Relaxed point defects in ScO4Zn2Cu (P-3m1)

Each is one defect in a periodic cell, named by the atoms that it adds and removes. Nearby atoms may have rearranged, and its site needn't be the most stable one. Unless it was free, the lattice is the bulk crystal's, which may come from another functional.

Zn in place of one O atom (Cu9O35Sc9Zn19, charge +3, atomic moments summing to 0.6 μB), loosely relaxed in r2SCAN:
72
Lattice="9.6754 0 0 4.8377 8.3791 0 0 0 10.8787" pbc="T T T"
Sc 3.226 5.554 0.054
Sc 6.452 5.55 0.059
O 3.177 1.876 0.954
O 6.5 1.875 0.955
O 4.836 4.617 1.041
O 6.421 7.438 1.01
O 9.675 7.425 1.02
O 12.926 7.44 1.011
O 8.159 4.499 1.087
O 11.191 4.501 1.089
Zn 9.682 3.142 1.962
Zn 3.19 1.921 2.908
Zn 6.493 1.92 2.907
Zn 4.837 4.654 2.997
Zn 6.461 7.516 2.956
Zn 12.884 7.518 2.954
Zn 9.672 7.562 2.984
Zn 7.996 4.838 3.088
Zn 11.354 4.846 3.088
O 4.842 2.783 3.53
O 8.163 2.871 3.53
O 11.199 2.877 3.53
O 3.201 0.083 3.579
O 6.47 0.083 3.579
O 3.291 5.669 3.607
O 6.386 5.667 3.603
O 9.674 5.673 3.591
O 4.835 8.283 3.695
Zn 9.685 1.723 4.186
Cu 3.221 0.026 5.425
Cu 6.451 0.026 5.425
Cu 4.845 2.744 5.369
Cu 7.97 2.941 5.416
Cu 1.71 2.955 5.414
Cu 3.259 5.647 5.446
Cu 6.424 5.646 5.443
Cu 9.672 5.637 5.441
Cu 4.821 8.079 5.541
O 4.838 2.753 7.208
O 1.631 2.793 7.252
O 8.044 2.79 7.256
O 6.463 5.593 7.273
O 9.674 5.591 7.279
O 12.889 5.592 7.276
O 8.058 8.363 7.268
O 11.289 8.361 7.267
O 4.835 8.316 7.36
Zn 1.613 0.915 7.832
Zn 8.057 0.914 7.834
Zn 3.269 3.729 7.798
Zn 6.409 3.731 7.796
Zn 9.675 3.726 7.817
Zn 4.837 0.908 7.863
Zn 4.84 6.442 7.91
Zn 8.064 6.516 7.902
Zn 11.286 6.514 7.902
O 1.565 0.91 9.837
O 4.836 0.91 9.83
O 8.108 0.91 9.837
O 9.674 3.668 9.806
O 3.273 3.754 9.784
O 6.399 3.756 9.78
O 4.837 6.431 9.873
O 8.043 6.463 9.876
O 11.305 6.463 9.876
Sc 1.726 2.805 10.594
Sc 7.943 2.807 10.593
Sc 4.836 8.228 10.742
Sc 9.674 5.584 10.827
Sc 4.841 2.762 10.875
Sc 8.069 8.356 10.867
Sc 11.281 8.357 10.866

Zn in place of one O atom (Cu9O35Sc9Zn19, charge -1, atomic moments summing to 0.8 μB), loosely relaxed in r2SCAN:
72
Lattice="9.6754 0 0 4.8377 8.3791 0 0 0 10.8787" pbc="T T T"
Sc 11.295 2.808 0.041
Sc 8.081 8.375 0.038
O 9.658 1.807 0.892
O 6.398 7.455 0.89
O 12.94 7.468 0.852
O 3.268 1.884 1.05
O 6.415 1.876 1.041
O 4.835 4.614 1.042
O 8.065 4.654 1.038
O 11.276 4.662 1.054
O 9.677 7.431 1.052
Zn 12.974 7.49 2.748
Zn 9.563 1.767 2.811
Zn 6.311 7.398 2.806
Zn 3.188 1.841 2.989
Zn 6.442 1.87 3.007
Zn 4.839 4.646 3.008
Zn 8.023 4.631 3.043
Zn 11.259 4.627 3.023
Zn 9.637 7.437 3.022
O 11.191 2.725 3.51
O 12.872 5.638 3.508
O 7.954 8.329 3.51
O 11.319 8.329 3.506
O 4.795 2.769 3.612
O 8.055 2.776 3.59
O 6.432 5.59 3.589
O 9.658 5.577 3.615
Zn 14.443 8.333 4.366
Cu 8.551 1.989 5.375
Cu 11.153 2.579 5.378
Cu 4.765 2.75 5.438
Cu 9.731 5.623 5.442
Cu 12.962 5.768 5.359
Cu 6.005 6.396 5.379
Cu 11.469 8.34 5.357
Cu 7.821 8.366 5.378
Cu 0.233 0.136 6.444
O 3.279 0.005 7.228
O 1.645 2.835 7.229
O 8.087 2.822 7.165
O 6.488 5.592 7.17
O 12.91 5.618 7.214
O 11.321 8.369 7.213
O 4.843 2.795 7.267
O 9.703 5.601 7.271
Zn 6.502 3.752 7.78
Zn 4.895 0.924 7.858
Zn 8.012 1.02 7.88
Zn 9.667 3.721 7.853
Zn 3.247 3.775 7.858
Zn 4.888 6.425 7.884
Zn 8.059 6.508 7.854
Zn 11.309 6.529 7.89
Zn 1.845 1.064 7.999
O 0.067 0.034 8.293
O 4.828 0.916 9.814
O 7.89 1.018 9.83
O 3.209 3.72 9.815
O 6.452 3.722 9.785
O 9.681 3.73 9.821
O 4.828 6.32 9.834
O 8.074 6.515 9.82
O 11.271 6.505 9.83
O 1.793 1.033 9.903
Sc 4.837 8.376 10.483
Sc 4.839 2.793 10.841
Sc 6.428 0.008 10.874
Sc 8.038 2.801 10.866
Sc 3.223 5.558 10.876
Sc 6.448 5.556 10.866
Sc 9.666 5.577 10.866

Zn in place of one O atom (Cu9O35Sc9Zn19, charge -3, atomic moments summing to 0.8 μB), loosely relaxed in r2SCAN:
72
Lattice="9.6754 0 0 4.8377 8.3791 0 0 0 10.8787" pbc="T T T"
Sc 3.236 0.005 0.009
Sc 6.439 0.004 0.012
Sc 1.622 2.799 0.009
Sc 4.837 2.795 0
Sc 8.052 2.801 0.006
Sc 3.228 5.562 0.006
Sc 6.448 5.559 0.003
O 9.673 1.816 0.883
O 6.407 7.463 0.877
O 12.945 7.466 0.877
O 8.088 4.664 1.02
O 11.265 4.662 1.022
O 9.674 7.42 1.009
O 3.257 1.874 1.056
O 6.42 1.876 1.055
O 4.838 4.618 1.064
Zn 9.667 1.808 2.845
Zn 6.348 7.446 2.818
Zn 12.996 7.457 2.816
Zn 3.191 1.874 3.029
Zn 6.477 1.881 3.032
Zn 8.05 4.639 3.037
Zn 11.298 4.639 3.035
Zn 9.671 7.44 2.972
Zn 4.838 4.694 3.073
O 11.26 2.797 3.537
O 12.868 5.609 3.536
O 8.037 8.344 3.482
O 11.307 8.346 3.479
O 4.832 2.784 3.627
O 8.084 2.799 3.552
O 6.482 5.603 3.55
O 9.676 5.597 3.601
Zn 9.676 0.003 4.326
Cu 1.217 1.919 5.382
Cu 8.452 1.921 5.384
Cu 9.684 5.683 5.429
Cu 6.067 6.462 5.381
Cu 13.296 6.461 5.378
Cu 7.859 8.369 5.369
Cu 11.494 8.356 5.366
Cu 4.826 2.706 5.453
Cu 4.839 8.375 6.444
O 8.044 2.836 7.191
O 11.311 2.838 7.19
O 6.491 5.56 7.198
O 12.862 5.556 7.197
O 11.26 8.373 7.249
O 4.838 2.782 7.285
O 9.678 5.603 7.258
O 8.096 8.375 7.25
Zn 3.201 3.746 7.84
Zn 6.478 3.746 7.832
Zn 9.677 3.696 7.789
Zn 4.839 6.368 7.849
Zn 8.037 6.504 7.845
Zn 11.32 6.505 7.846
Zn 4.842 0.919 7.892
Zn 1.713 1.029 7.892
Zn 7.97 1.027 7.893
O 0.005 0.001 8.348
O 4.838 0.928 9.842
O 3.228 3.719 9.832
O 6.446 3.717 9.83
O 9.678 3.725 9.791
O 4.838 6.298 9.835
O 8.068 6.515 9.812
O 11.284 6.515 9.812
O 1.799 1.033 9.852
O 7.876 1.033 9.851
Sc 4.837 8.372 10.473
Sc 9.676 5.573 10.823

Sc in place of one O atom (Cu9O35Sc10Zn18, charge +1), loosely relaxed in r2SCAN:
72
Lattice="9.6754 0 0 4.8377 8.3791 0 0 0 10.8787" pbc="T T T"
Sc 9.677 0.052 0.08
Sc 6.465 5.62 0.066
Sc 12.885 5.622 0.06
O 3.23 1.899 0.949
O 6.44 1.898 0.951
O 9.676 1.918 1.03
O 4.835 4.651 1.03
O 9.676 7.486 0.997
O 8.055 4.698 1.064
O 11.303 4.694 1.061
O 6.444 7.494 1.132
O 12.907 7.495 1.13
Zn 3.214 1.89 2.902
Zn 6.445 1.899 2.907
Zn 4.843 4.634 2.942
Zn 9.666 1.748 2.993
Zn 8.068 4.715 3.026
Zn 11.315 4.719 3.023
Zn 9.679 7.534 2.954
Zn 6.227 7.671 3.106
Zn 13.124 7.689 3.104
O 8.061 2.814 3.52
O 11.275 2.812 3.508
O 3.181 0.034 3.557
O 6.495 0.043 3.566
O 4.826 2.79 3.562
O 9.695 5.684 3.563
O 3.43 5.765 3.863
O 6.248 5.751 3.882
Cu 9.691 0.42 5.016
Cu 3.192 0.031 5.392
Cu 6.484 0.051 5.4
Cu 8.122 2.713 5.378
Cu 11.178 2.713 5.365
Cu 4.785 2.793 5.418
Cu 12.098 4.958 5.435
Cu 7.332 5.053 5.433
Cu 9.711 5.638 5.431
Sc 4.839 6.116 5.424
O 4.841 8.222 6.929
O 3.38 5.643 7.098
O 6.305 5.626 7.089
O 8.073 2.74 7.244
O 11.235 2.723 7.232
O 8.034 8.355 7.231
O 11.319 8.361 7.237
O 4.821 2.766 7.273
O 9.682 5.603 7.305
Zn 1.551 0.856 7.842
Zn 4.837 0.887 7.846
Zn 8.131 0.865 7.843
Zn 3.194 3.723 7.819
Zn 6.442 3.721 7.836
Zn 9.664 3.722 7.878
Zn 8.01 6.493 7.854
Zn 11.356 6.495 7.854
Zn 4.845 6.569 8.098
O 1.575 0.926 9.808
O 4.836 0.931 9.805
O 8.102 0.93 9.809
O 3.204 3.799 9.789
O 6.467 3.8 9.804
O 9.674 3.771 9.839
O 8.021 6.532 9.826
O 11.331 6.534 9.827
O 4.842 6.572 9.944
Sc 4.835 2.82 10.773
Sc 8.064 2.829 10.85
Sc 11.286 2.83 10.845
Sc 3.217 0.023 10.857
Sc 6.458 0.026 10.856
Sc 9.676 5.626 10.87

Sc in place of one O atom (Cu9O35Sc10Zn18, charge +3), relaxed in r2SCAN:
72
Lattice="9.6754 0 0 4.8377 8.3791 0 0 0 10.8787" pbc="T T T"
Sc 9.674 0.041 0.063
Sc 6.463 5.614 0.057
Sc 12.884 5.613 0.055
O 3.224 1.893 0.979
O 6.446 1.89 0.972
O 9.676 1.905 1.038
O 4.836 4.661 1.041
O 9.676 7.473 0.989
O 8.051 4.693 1.067
O 11.296 4.69 1.065
O 6.441 7.484 1.121
O 12.905 7.486 1.115
Zn 3.23 1.89 2.922
Zn 6.444 1.886 2.913
Zn 4.839 4.648 2.933
Zn 9.677 7.532 2.928
Zn 9.681 1.778 2.961
Zn 8.079 4.705 2.985
Zn 11.283 4.705 2.983
Zn 6.271 7.672 3.072
Zn 13.078 7.668 3.065
O 3.195 0.031 3.57
O 6.485 0.032 3.575
O 4.841 2.82 3.585
O 8.073 2.818 3.552
O 11.282 2.824 3.574
O 9.681 5.67 3.606
O 3.432 5.76 3.889
O 6.238 5.76 3.906
Cu 9.673 0.444 5.011
Cu 3.207 0.016 5.4
Cu 6.481 0.013 5.404
Cu 8.108 2.742 5.38
Cu 11.242 2.746 5.404
Cu 4.838 2.794 5.412
Cu 7.295 5.07 5.414
Cu 12.051 5.087 5.411
Cu 9.673 5.63 5.436
Sc 4.837 6.201 5.467
O 4.839 8.192 6.891
O 3.368 5.605 7.06
O 6.305 5.609 7.064
O 4.839 2.776 7.238
O 8.083 2.755 7.215
O 11.262 2.753 7.237
O 8.033 8.351 7.231
O 11.32 8.353 7.234
O 9.67 5.577 7.265
Zn 1.562 0.865 7.849
Zn 8.119 0.87 7.846
Zn 4.838 0.891 7.851
Zn 3.228 3.706 7.86
Zn 6.448 3.709 7.861
Zn 9.671 3.705 7.913
Zn 8.01 6.504 7.873
Zn 11.336 6.501 7.866
Zn 4.836 6.56 8.095
O 1.571 0.928 9.804
O 4.834 0.94 9.804
O 8.103 0.933 9.802
O 3.212 3.79 9.801
O 6.462 3.789 9.802
O 9.672 3.759 9.845
O 8.023 6.522 9.819
O 11.325 6.519 9.813
O 4.836 6.556 9.927
Sc 6.453 0.023 10.846
Sc 4.834 2.813 10.8
Sc 8.057 2.822 10.846
Sc 11.293 2.822 10.841
Sc 3.219 0.024 10.855
Sc 9.674 5.621 10.857

Sc in place of one O atom (Cu9O35Sc10Zn18, charge +5), loosely relaxed in r2SCAN:
72
Lattice="9.6754 0 0 4.8377 8.3791 0 0 0 10.8787" pbc="T T T"
Sc 3.204 5.522 0.08
Sc 6.466 5.522 0.08
O 3.141 1.868 0.923
O 6.531 1.868 0.916
O 8.232 4.464 0.929
O 11.113 4.46 0.938
O 9.673 7.342 0.943
O 4.835 4.581 1.03
O 6.419 7.42 0.981
O 12.928 7.422 0.98
Sc 9.668 4.051 2.24
Zn 6.473 1.92 2.845
Zn 3.201 1.92 2.852
Zn 6.488 7.502 2.897
Zn 12.87 7.509 2.895
Zn 9.677 7.552 2.864
Zn 4.847 4.633 2.95
O 3.229 0.068 3.525
O 6.452 0.07 3.526
O 4.84 2.774 3.514
O 8.177 2.909 3.518
O 11.175 2.915 3.524
O 9.681 5.584 3.612
O 3.374 5.715 3.648
O 6.325 5.707 3.645
O 4.843 8.275 3.637
Zn 9.678 1.708 4.029
Zn 11.51 4.792 4.149
Zn 7.854 4.783 4.185
Cu 4.842 2.694 5.343
Cu 3.254 0.044 5.366
Cu 6.426 0.046 5.366
Cu 1.786 2.678 5.412
Cu 7.867 2.656 5.41
Cu 3.502 5.799 5.496
Cu 6.179 5.792 5.495
Cu 9.681 5.818 5.494
Cu 4.839 8.138 5.497
O 1.657 2.742 7.23
O 4.835 2.731 7.168
O 8.011 2.739 7.229
O 8.069 8.361 7.198
O 11.28 8.361 7.198
O 3.25 5.59 7.277
O 6.424 5.589 7.28
O 9.674 5.59 7.297
O 4.838 8.309 7.314
Zn 9.672 3.67 7.707
Zn 1.625 0.867 7.841
Zn 8.052 0.865 7.841
Zn 3.285 3.72 7.78
Zn 6.387 3.719 7.78
Zn 4.837 0.897 7.853
Zn 8.024 6.532 7.853
Zn 11.327 6.531 7.852
Zn 4.838 6.466 7.973
O 9.673 3.592 9.689
O 3.296 3.746 9.749
O 6.373 3.745 9.749
O 1.546 0.877 9.819
O 4.835 0.885 9.813
O 8.124 0.875 9.818
O 7.99 6.472 9.805
O 11.359 6.471 9.803
O 4.836 6.365 9.888
Sc 1.758 2.798 10.49
Sc 7.914 2.797 10.487
Sc 9.676 5.58 10.542
Sc 4.835 8.152 10.69
Sc 4.833 2.735 10.85
Sc 8.058 8.337 10.841
Sc 11.287 8.334 10.836

Sc in place of one O atom (Cu9O35Sc10Zn18, charge -3), loosely relaxed in r2SCAN:
72
Lattice="9.6754 0 0 4.8377 8.3791 0 0 0 10.8787" pbc="T T T"
Sc 4.797 2.831 0.023
Sc 11.239 2.828 0.002
Sc 9.638 0.047 0.068
Sc 6.424 5.62 0.086
Sc 12.846 5.619 0.16
O 9.56 1.962 0.899
O 9.651 7.478 0.95
O 3.198 1.874 0.955
O 6.457 1.911 0.957
O 8.036 4.665 0.961
O 11.231 4.699 1.077
O 6.469 7.489 1.073
O 12.854 7.489 1.105
O 4.808 4.693 1.169
Zn 9.339 1.9 2.947
Zn 7.984 4.902 2.894
Zn 9.787 7.522 2.929
Zn 3.151 1.978 2.953
Zn 6.448 1.975 2.956
Zn 6.364 7.761 3.046
Zn 11.319 4.649 3.137
Zn 13.279 8.03 3.143
O 11.084 2.704 3.238
Zn 4.655 4.836 3.157
O 3.358 0.111 3.452
O 4.782 2.888 3.531
O 9.638 5.678 3.493
O 6.499 0.11 3.58
O 7.786 3.156 3.722
O 6.429 5.769 3.796
O 3.865 6.382 4.217
Cu 0.557 0.707 4.822
Cu 12.414 5.027 5.227
Cu 3.103 0.134 5.333
Cu 11.089 2.955 5.291
Cu 7.025 4.214 5.3
Cu 6.431 0.063 5.423
Cu 4.725 2.831 5.394
Cu 9.794 5.423 5.375
Sc 5.413 6.634 5.441
Cu 8.628 2.277 5.589
O 6.396 5.482 7.01
O 3.217 5.452 7.205
O 4.864 7.908 7.214
O 8.045 8.306 7.229
O 1.606 2.686 7.321
O 4.76 2.721 7.256
O 9.635 5.556 7.264
O 11.278 8.295 7.269
O 8.003 2.697 7.561
Zn 8.196 0.744 7.709
Zn 1.476 0.794 7.699
Zn 4.816 0.848 7.843
Zn 6.372 3.642 7.846
Zn 9.675 3.659 7.774
Zn 7.981 6.438 7.812
Zn 11.309 6.416 7.838
Zn 3.148 3.631 7.923
Zn 4.742 6.211 8.132
O 1.548 0.922 9.81
O 8.06 0.857 9.78
O 4.826 0.975 9.812
O 6.331 3.831 9.826
O 9.696 3.802 9.792
O 7.99 6.522 9.799
O 11.306 6.519 9.833
O 3.213 3.801 9.896
O 4.799 6.504 9.986
Sc 8.037 2.814 10.656
Sc 3.189 0.036 10.804
Sc 9.658 5.614 10.845
Sc 6.448 0.021 10.856

Sc in place of one O atom (Cu9O35Sc10Zn18, charge +2, atomic moments summing to 0.8 μB), relaxed in r2SCAN:
72
Lattice="9.6754 0 0 4.8377 8.3791 0 0 0 10.8787" pbc="T T T"
Sc 9.676 0.046 0.072
Sc 6.463 5.619 0.067
Sc 12.886 5.618 0.061
O 3.228 1.894 0.964
O 6.443 1.891 0.961
O 9.679 1.91 1.034
O 4.836 4.654 1.038
O 9.675 7.482 0.987
O 8.054 4.695 1.068
O 11.3 4.69 1.063
O 6.445 7.493 1.125
O 12.904 7.492 1.121
Zn 3.228 1.893 2.911
Zn 6.446 1.892 2.909
Zn 4.841 4.647 2.942
Zn 9.676 7.536 2.934
Zn 9.677 1.766 2.977
Zn 8.075 4.704 3.012
Zn 11.29 4.708 3.003
Zn 6.251 7.679 3.09
Zn 13.096 7.676 3.083
O 8.068 2.809 3.534
O 11.286 2.818 3.542
O 3.191 0.038 3.563
O 6.487 0.037 3.569
O 4.838 2.81 3.575
O 9.686 5.683 3.581
O 3.433 5.766 3.885
O 6.229 5.774 3.9
Cu 9.678 0.45 5.011
Cu 3.203 0.024 5.395
Cu 6.481 0.02 5.4
Cu 8.115 2.728 5.38
Cu 11.217 2.738 5.385
Cu 4.834 2.789 5.414
Cu 7.302 5.056 5.411
Cu 12.051 5.059 5.415
Cu 9.677 5.64 5.434
Sc 4.836 6.183 5.446
O 4.839 8.195 6.902
O 3.37 5.61 7.077
O 6.302 5.613 7.077
O 8.082 2.74 7.234
O 11.254 2.739 7.235
O 8.031 8.35 7.231
O 11.321 8.35 7.234
O 4.835 2.769 7.252
O 9.674 5.587 7.289
Zn 1.554 0.859 7.843
Zn 4.838 0.886 7.845
Zn 8.125 0.861 7.844
Zn 3.217 3.707 7.848
Zn 6.452 3.712 7.851
Zn 9.669 3.71 7.9
Zn 8.006 6.492 7.862
Zn 11.344 6.492 7.861
Zn 4.837 6.554 8.097
O 1.571 0.925 9.803
O 4.837 0.936 9.8
O 8.104 0.928 9.805
O 3.211 3.795 9.801
O 6.465 3.794 9.807
O 9.674 3.764 9.849
O 8.02 6.526 9.822
O 11.33 6.525 9.82
O 4.838 6.564 9.935
Sc 6.455 0.024 10.848
Sc 4.835 2.813 10.79
Sc 11.291 2.822 10.844
Sc 3.219 0.025 10.852
Sc 8.06 2.822 10.851
Sc 9.677 5.625 10.864

Sc in place of one O atom (Cu9O35Sc10Zn18, charge +4, atomic moments summing to 0.5 μB), loosely relaxed in r2SCAN:
72
Lattice="9.6754 0 0 4.8377 8.3791 0 0 0 10.8787" pbc="T T T"
Sc 3.203 5.543 0.054
Sc 6.468 5.544 0.054
O 3.182 1.872 0.95
O 6.488 1.874 0.947
O 8.219 4.557 0.926
O 11.124 4.554 0.934
O 4.836 4.602 1.013
O 6.437 7.414 1.015
O 9.673 7.351 0.957
O 12.908 7.416 1.016
Sc 9.668 4.122 2.216
Zn 3.199 1.917 2.888
Zn 6.474 1.924 2.886
Zn 4.853 4.619 2.935
Zn 6.522 7.425 2.94
Zn 12.839 7.427 2.941
Zn 9.682 7.519 2.89
Zn 9.664 1.563 2.988
O 3.236 0.054 3.536
O 6.453 0.058 3.536
O 4.836 2.772 3.541
O 8.209 2.862 3.49
O 11.134 2.852 3.487
O 4.846 8.208 3.634
O 3.345 5.638 3.666
O 6.36 5.634 3.664
O 9.693 5.579 3.673
Zn 11.52 4.659 4.238
Zn 7.865 4.681 4.278
Cu 3.238 0.059 5.375
Cu 6.447 0.058 5.375
Cu 1.522 2.548 5.366
Cu 8.127 2.552 5.369
Cu 4.834 2.719 5.372
Cu 3.499 5.806 5.508
Cu 6.173 5.792 5.506
Cu 9.696 5.795 5.531
Cu 4.849 8.29 5.47
O 3.224 0.013 7.21
O 6.45 0.015 7.209
O 1.619 2.736 7.19
O 8.042 2.738 7.193
O 4.831 2.766 7.201
O 3.258 5.6 7.297
O 6.411 5.598 7.298
O 9.674 5.612 7.34
O 4.839 8.353 7.298
Zn 9.671 3.682 7.738
Zn 3.235 3.712 7.778
Zn 6.427 3.712 7.783
Zn 8.009 6.558 7.843
Zn 11.339 6.56 7.843
Zn 1.62 0.893 7.882
Zn 4.838 0.923 7.856
Zn 8.059 0.893 7.878
Zn 4.837 6.516 7.975
O 9.674 3.61 9.708
O 1.55 0.891 9.85
O 4.835 0.891 9.817
O 8.119 0.89 9.846
O 3.244 3.733 9.763
O 6.422 3.73 9.766
O 7.985 6.512 9.794
O 11.362 6.511 9.793
O 4.834 6.432 9.896
Sc 9.673 5.604 10.508
Sc 1.715 2.796 10.607
Sc 7.956 2.795 10.604
Sc 4.832 2.756 10.828
Sc 4.835 8.212 10.782
Sc 8.06 8.35 10.868
Sc 11.284 8.349 10.866

Sc in place of one O atom (Cu9O35Sc10Zn18, charge -2, atomic moments summing to 0.8 μB), loosely relaxed in r2SCAN:
72
Lattice="9.6754 0 0 4.8377 8.3791 0 0 0 10.8787" pbc="T T T"
Sc 4.799 2.829 0.007
Sc 11.244 2.83 0.003
Sc 9.639 0.048 0.061
Sc 6.426 5.623 0.064
Sc 12.849 5.624 0.153
O 3.194 1.879 0.963
O 6.448 1.911 0.97
O 9.571 1.953 0.953
O 8.037 4.676 0.96
O 9.655 7.481 0.956
O 4.814 4.689 1.138
O 11.236 4.69 1.084
O 6.467 7.492 1.064
O 12.873 7.503 1.119
Zn 3.15 1.97 2.945
Zn 7.994 4.913 2.891
Zn 9.793 7.533 2.937
Zn 9.325 1.949 2.969
Zn 6.418 1.991 2.968
Zn 6.379 7.732 3.032
Zn 11.313 4.65 3.129
Zn 4.681 4.83 3.116
Zn 13.273 7.995 3.143
O 11.095 2.697 3.364
O 3.352 0.106 3.474
O 4.763 2.899 3.549
O 9.646 5.686 3.502
O 6.516 0.121 3.574
O 7.778 3.165 3.713
O 6.435 5.763 3.79
O 3.856 6.331 4.199
Cu 0.504 0.674 4.764
Cu 12.396 5.009 5.223
Cu 3.088 0.122 5.341
Cu 11.138 2.863 5.337
Cu 7.031 4.241 5.312
Cu 6.458 0.06 5.419
Cu 4.717 2.841 5.409
Cu 9.791 5.476 5.378
Sc 5.403 6.618 5.421
Cu 8.581 2.24 5.546
O 6.39 5.477 7
O 3.22 5.46 7.197
O 4.882 7.943 7.182
O 8.029 8.313 7.225
O 1.583 2.691 7.293
O 4.759 2.722 7.267
O 9.638 5.555 7.261
O 11.281 8.297 7.265
O 8.023 2.689 7.463
Zn 8.191 0.741 7.724
Zn 1.485 0.8 7.765
Zn 4.816 0.844 7.842
Zn 6.39 3.624 7.844
Zn 9.66 3.673 7.812
Zn 7.979 6.438 7.799
Zn 11.31 6.42 7.84
Zn 3.144 3.639 7.913
Zn 4.738 6.24 8.113
O 1.55 0.935 9.813
O 8.067 0.88 9.781
O 4.827 0.97 9.811
O 6.352 3.817 9.815
O 9.686 3.788 9.807
O 7.996 6.529 9.787
O 11.31 6.524 9.836
O 3.203 3.797 9.883
O 4.798 6.515 9.967
Sc 8.032 2.817 10.712
Sc 3.199 0.034 10.813
Sc 9.66 5.621 10.845
Sc 6.449 0.026 10.859

Sc in place of one Cu atom (Cu8O36Sc10Zn18, charge +1, atomic moments summing to 0.7 μB), loosely relaxed in r2SCAN:
72
Lattice="9.6754 0 0 4.8377 8.3791 0 0 0 10.8787" pbc="T T T"
Sc 9.674 0.008 0.01
Sc 1.615 2.796 0.002
Sc 8.062 2.797 0.003
Sc 6.459 5.576 0.016
Sc 9.676 5.584 0.002
Sc 12.89 5.576 0.018
O 3.226 1.859 1.024
O 6.448 1.86 1.023
O 9.676 1.867 1.028
O 4.838 4.644 1.033
O 8.062 4.655 1.046
O 11.287 4.654 1.045
O 9.674 7.448 1.023
O 6.462 7.45 1.014
O 12.889 7.451 1.02
Zn 6.515 7.47 2.923
Zn 12.84 7.469 2.934
Zn 3.231 1.88 2.971
Zn 6.442 1.879 2.97
Zn 9.676 1.91 2.967
Zn 4.834 4.652 2.968
Zn 8.066 4.67 2.99
Zn 11.283 4.668 2.988
Zn 9.677 7.462 2.971
O 9.679 0.02 3.537
O 3.243 0.023 3.596
O 6.437 0.024 3.598
O 4.839 2.809 3.604
O 8.057 2.807 3.605
O 11.294 2.807 3.603
O 6.435 5.616 3.609
O 9.675 5.604 3.605
O 12.912 5.612 3.603
Cu 1.625 2.793 5.44
Cu 4.836 2.796 5.438
Cu 8.053 2.796 5.439
Cu 6.484 5.538 5.444
Cu 9.677 5.583 5.441
Cu 12.866 5.574 5.442
Sc 4.878 7.797 5.417
Cu 7.984 8.359 5.44
Cu 11.359 8.35 5.44
O 1.605 2.774 7.276
O 4.837 2.778 7.273
O 8.068 2.775 7.275
O 3.232 5.564 7.281
O 6.435 5.566 7.278
O 9.674 5.569 7.276
O 4.835 8.334 7.326
O 8.055 8.355 7.285
O 11.295 8.356 7.284
Zn 1.628 0.926 7.917
Zn 4.839 0.909 7.868
Zn 8.047 0.926 7.917
Zn 3.223 3.689 7.904
Zn 6.451 3.688 7.906
Zn 9.676 3.712 7.907
Zn 8.068 6.498 7.905
Zn 11.282 6.499 7.905
Zn 4.832 6.433 8.011
O 4.839 0.932 9.825
O 3.224 3.729 9.847
O 6.451 3.728 9.847
O 8.06 6.506 9.848
O 11.29 6.507 9.849
O 1.606 0.934 9.854
O 8.067 0.934 9.854
O 9.675 3.724 9.852
O 4.836 6.509 9.896
Sc 3.235 0.003 10.859
Sc 6.44 0.001 10.862
Sc 4.835 2.786 10.872
